Crystal record: Zr5Al2Ge3 (R-3m)

Zr5Al2Ge3 was derived from Zr5Ga2C3 (R-3m; itself a constructed crystal) by replacing Ga by Zn, then replacing Zn by Al, then replacing C by Ge.

Method
We optimised the atoms and lattice with plane-wave r2SCAN in our DFT code, keeping the symmetry. For comparison we relaxed it with the hybrid HSE06 (our DFT code) and PBEsol (our DFT code).

Computing times, on virtual CPUs of a shared AMD EPYC server
Method | k-points | One run
r2SCAN (our DFT code) | 9×9×9 | 1.7 min on 1 CPU
r2SCAN (VASP) | 9×9×9 | not given
PBEsol (our DFT code) | 9×9×9 | 71 s on 1 CPU
MS1 (VASP) | 9×9×9 | not given
r2SCAN+D3(BJ)-ATM (our DFT code) | 9×9×9 | 68 s on 1 CPU
HSEsol (our DFT code) | 9×9×9 | 49 s on 16 CPUs
HSE06 (our DFT code) | 9×9×9 | 51 s on 16 CPUs
One run is the wall time to compute the 10-atom cell from scratch, at fixed geometry with those k-points, plus any analysis of its bands, orbitals and charges, which differs between methods.

A machine-learned potential finds that this structure, once disturbed, distorts and gains at least 8 meV per atom. HSE06 tends to make a metal's bands too wide and its moments too large, so a GGA is often nearer to measurement. The density of states is a broadened average over interpolated bands, and can be 20% or more from the value at the Fermi level itself.

Structure
The crystal is trigonal (R-3m). Its primitive cell in POSCAR format:
Zr5Al2Ge3
1.0
-1.8741 3.2461 0
1.8741 3.2461 0
-1.8741 -1.082 -17.6041
Ge Al Zr
3 2 5
Direct
0.5 0 0.5
0.3645 0.271 0.9065
0.6355 0.729 0.0935
0.0986 0.8028 0.7042
0.9014 0.1972 0.2958
0 0 0
0.1966 0.6068 0.4102
0.8034 0.3932 0.5898
0.2728 0.4544 0.1816
0.7272 0.5456 0.8184

Properties
Property | Method and value
Formation energy (eV/atom) | r2SCAN gives −0.517, HSE06 gives −0.532, PBEsol gives −0.476
Volume per atom (Å³) | r2SCAN gives 21.42, HSE06 gives 21.19, PBEsol gives 20.77
Density of states at E_F (states/eV per atom) | r2SCAN gives 0.45, HSE06 gives 0.35, PBEsol gives 0.54

It has no band gap in r2SCAN, and the states at the Fermi level are mainly Zr d. It has none in HSEsol or HSE06 either.

Stability
At 0 K, the machine-learned potential PET-OMat-S finds it unstable, with imaginary vibration in a supercell of 40 atoms (down to 97i cm⁻¹).